Relaxed point defects in GaSnF5 (C2/c)

Each is one defect in a periodic cell, named by the atoms that it adds and removes. Nearby atoms may have rearranged, and its site needn't be the most stable one. Unless it was free, the lattice is the bulk crystal's, which may come from another functional.

Sn in place of one F atom (F39Ga8Sn9, charge -1), loosely relaxed in r2SCAN:
56
Lattice="5.3491 0 7.8432 1.9123 7.4591 -7.0142 -1.9123 7.4591 7.0142" pbc="T T T"
Ga 0.964 7.266 -3.502
F 2.573 6.729 -2.631
F 1.364 9.263 -2.571
Sn 0.559 10.97 -1.793
Sn 4.089 7.134 -1.211
F 3.184 5.44 -0.25
F 1.824 7.986 -0.267
F 1.839 3.122 0.093
F 1.905 10.719 0.08
F 0.47 5.878 0.4
Ga 3.579 3.717 0.467
F 0.615 12.966 0.68
F 3.863 9.483 1.21
F 4.909 7.221 1.325
Sn -0.127 4.222 1.65
Sn -0.377 11.347 1.719
F -0.047 8.12 1.8
Sn 2.796 7.693 2.069
F 2.851 4.297 2.191
Sn 6.211 8.764 2.215
F 3.203 11.876 2.204
F 2.18 9.516 3.231
F 2.207 1.884 3.262
Ga -0.805 7.497 3.49
F 0.949 11.719 3.596
F 5.931 5.403 3.714
F 3.994 7.714 3.818
Ga 2.6 3.593 3.987
F 0.796 4.114 3.976
F 0.918 6.935 3.991
Ga 2.701 11.184 3.955
F 4.429 3.135 4.065
F -0.477 9.224 4.166
F 4.463 10.618 4.214
F 3.127 5.288 4.648
F 3.11 12.9 4.692
Sn 2.499 7.152 5.619
F 2.331 3 5.788
F 2.249 10.573 5.754
Sn 5.675 3.43 5.908
F 5.27 6.944 5.948
F 4.678 1.776 6.539
F 1.482 5.441 6.728
F 0.475 7.834 6.755
Ga -1.319 7.34 6.994
F 4.842 9.344 7.206
Ga 1.771 3.753 7.48
F 3.58 4.229 7.836
Ga 5.344 7.63 7.757
F 3.362 11.822 7.929
F 3.498 7.176 8.042
F 2.139 9.506 8.29
Sn 1.455 7.69 9.155
F 4.133 5.815 10.556
F 2.822 8.016 10.791
F 3.883 6.791 13.006
